Relaxed point defects in BeCdZn2Te4 (Pmc21)

Each is one defect in a periodic cell, named by the atoms that it adds and removes. Nearby atoms may have rearranged, and its site needn't be the most stable one. Unless it was free, the lattice is the bulk crystal's, which may come from another functional.

One interstitial H atom (Be8Cd8HTe32Zn16, charge +1), loosely relaxed in r2SCAN+rVV10:
65
Lattice="8.6203 -7.3747 0 8.6203 7.3747 0 0 0 14.0608" pbc="T T T"
Be 8.622 -2.553 0
Zn 6.47 1.145 0.027
Zn 10.779 1.142 0.026
Te 8.625 4.561 2.436
Te 8.623 -2.66 2.46
Te 2.426 1.196 2.657
Te 6.253 1.155 2.665
Te 10.992 1.151 2.666
Te 14.819 1.2 2.653
Te 4.318 -2.383 2.801
Te 12.925 -2.383 2.801
Cd 8.621 7.287 2.764
Zn 6.475 -3.7 3.541
Zn 10.766 -3.7 3.541
Be 4.324 -0.075 3.539
Cd 8.621 -0.061 3.549
Be 12.912 -0.074 3.537
Zn 6.409 3.623 3.546
Zn 10.831 3.623 3.546
H 8.643 -7.246 4.93
Te 4.33 -0.096 5.983
Te 12.914 -0.097 5.978
Te 6.666 -3.651 6.163
Te 10.572 -3.644 6.161
Te 6.677 3.707 6.157
Te 10.561 3.715 6.157
Te 8.62 0.172 6.346
Te 8.628 -7.198 6.624
Cd 4.306 2.498 7.045
Cd 12.927 2.497 7.042
Be 8.618 -4.76 7.084
Zn 2.285 -1.253 7.112
Zn 6.474 -1.177 7.07
Zn 10.763 -1.174 7.069
Zn 14.966 -1.249 7.09
Be 8.617 2.515 7.055
Te 8.619 -4.741 9.537
Te 8.621 2.62 9.505
Te 2.374 -1.22 9.734
Te 6.26 -1.208 9.697
Te 10.984 -1.213 9.697
Te 14.873 -1.217 9.718
Te 4.305 2.325 9.835
Te 12.94 2.323 9.833
Cd 8.621 -7.361 10.586
Zn 6.436 -3.679 10.577
Zn 10.804 -3.682 10.575
Be 4.326 0.004 10.569
Cd 8.624 0.018 10.582
Be 12.92 0.001 10.562
Zn 6.449 3.663 10.556
Zn 10.794 3.658 10.561
Te 4.326 0.063 13.008
Te 12.918 0.06 13.003
Te 6.673 -3.752 13.192
Te 10.568 -3.75 13.189
Te 6.662 3.605 13.172
Te 10.578 3.605 13.174
Te 8.624 -0.203 13.38
Te 8.623 7.155 13.395
Zn 15.052 1.157 14.049
Be 8.621 4.764 14.033
Cd 4.305 -2.532 14.056
Cd 12.935 -2.533 14.056
Zn 2.191 1.157 14.051

One interstitial H atom (Be8Cd8HTe32Zn16, charge -1), relaxed in r2SCAN+rVV10:
65
Lattice="8.6203 -7.3747 0 8.6203 7.3747 0 0 0 14.0608" pbc="T T T"
Cd 4.313 -2.452 -0.001
Zn 2.184 1.216 0.007
Be 8.644 4.863 0.011
Te 8.686 -2.616 2.436
Te 8.664 4.751 2.468
Te 2.405 1.245 2.642
Te 6.286 1.201 2.623
Te 11.021 1.203 2.631
Te 14.909 1.224 2.629
Te 12.991 -2.329 2.75
Te 4.331 -2.324 2.793
Zn 6.496 -3.667 3.478
Cd 0.04 0.006 3.513
Be 4.328 0.004 3.516
Cd 8.649 -0.021 3.534
Be 12.968 -0.009 3.491
Zn 6.489 3.678 3.512
Zn 10.858 -3.64 3.592
Zn 10.821 3.674 3.551
Te 12.989 -0.106 5.917
Te 4.335 -0.071 5.962
Te 10.521 -3.674 6.146
Te 6.739 -3.546 6.079
Te 6.706 3.657 6.125
Te 10.665 3.675 6.167
Te 8.666 -7.284 6.306
Te 8.69 0.182 6.33
Zn 10.858 -1.246 6.94
Zn 2.21 -1.225 7.026
Zn 15.131 -1.238 6.968
Zn 6.496 -1.115 7.031
Be 8.681 2.528 7.004
Cd 4.265 2.566 6.95
Cd 13.131 2.454 7.05
Be 7.616 -5.391 7.442
H 15.095 1.396 7.938
Te 8.634 2.667 9.474
Te 8.625 -4.698 9.551
Te 11.025 -1.161 9.623
Te 14.899 -1.18 9.634
Te 2.379 -1.159 9.677
Te 6.279 -1.177 9.676
Te 4.342 2.364 9.776
Te 12.916 2.399 9.857
Zn 10.841 -3.63 10.495
Be 4.336 0.048 10.524
Cd 8.66 0.049 10.516
Be 12.961 0.051 10.515
Zn 6.46 3.74 10.524
Zn 10.788 3.747 10.55
Cd 8.619 -7.307 10.56
Zn 6.459 -3.663 10.587
Te 4.326 0.132 12.974
Te 12.958 0.117 12.97
Te 10.592 -3.698 13.133
Te 6.681 -3.682 13.208
Te 6.701 3.667 13.159
Te 10.585 3.68 13.175
Te 8.655 -0.15 13.33
Te 8.651 7.214 13.367
Be 8.659 -2.497 14.047
Cd 12.953 -2.484 14.021
Zn 6.489 1.195 14.045
Zn 10.809 1.202 14.054
Zn 15.11 1.203 14.053

One interstitial H atom (Be8Cd8HTe32Zn16, atomic moments summing to 0.6 μB), loosely relaxed in r2SCAN+rVV10:
65
Lattice="8.6203 -7.3747 0 8.6203 7.3747 0 0 0 14.0608" pbc="T T T"
Cd 4.293 -2.522 0.009
Be 8.621 -2.545 0.01
Cd 12.945 -2.522 0.01
Zn 6.468 1.148 0.034
Zn 10.78 1.148 0.034
Te 8.624 4.589 2.37
Te 8.625 -2.66 2.471
Te 2.406 1.191 2.598
Te 14.844 1.192 2.601
Te 6.258 1.154 2.667
Te 10.992 1.153 2.669
Te 4.313 -2.375 2.807
Te 12.933 -2.373 2.808
Cd 8.625 7.255 3.165
Zn 6.46 -3.734 3.523
Zn 10.784 -3.733 3.522
Cd 8.624 -0.057 3.547
Be 4.299 -0.047 3.51
Be 12.941 -0.046 3.515
Zn 6.444 3.639 3.513
Zn 10.797 3.642 3.511
H 8.641 7.259 4.96
Te 4.295 -0.105 5.961
Te 12.943 -0.104 5.966
Te 6.682 3.72 6.138
Te 10.556 3.725 6.136
Te 6.675 -3.674 6.153
Te 10.566 -3.669 6.151
Te 8.617 0.162 6.345
Te 8.617 -7.204 6.871
Zn 6.448 -1.192 7.023
Zn 10.783 -1.188 7.025
Cd 4.316 2.49 7.023
Be 8.618 2.517 7.034
Cd 12.918 2.493 7.023
Be 8.618 -4.788 7.128
Zn 2.226 -1.232 7.115
Zn 15.009 -1.232 7.115
Te 8.621 2.633 9.49
Te 8.62 -4.654 9.583
Te 6.26 -1.181 9.667
Te 10.985 -1.186 9.668
Te 2.413 -1.247 9.751
Te 14.834 -1.244 9.752
Te 4.284 2.323 9.823
Te 12.964 2.324 9.824
Cd 8.625 -7.344 10.472
Zn 6.429 -3.631 10.596
Zn 10.815 -3.634 10.593
Be 4.332 0.003 10.57
Cd 8.624 0.028 10.568
Be 12.913 0.003 10.571
Zn 6.431 3.644 10.556
Zn 10.813 3.643 10.555
Te 4.329 0.069 13.004
Te 12.913 0.068 13.005
Te 6.665 -3.734 13.204
Te 10.575 -3.731 13.199
Te 6.66 3.601 13.166
Te 10.58 3.603 13.163
Te 8.625 7.164 13.318
Te 8.624 -0.197 13.375
Zn 15.079 1.15 14.028
Zn 2.168 1.153 14.026
Be 8.622 4.788 13.994
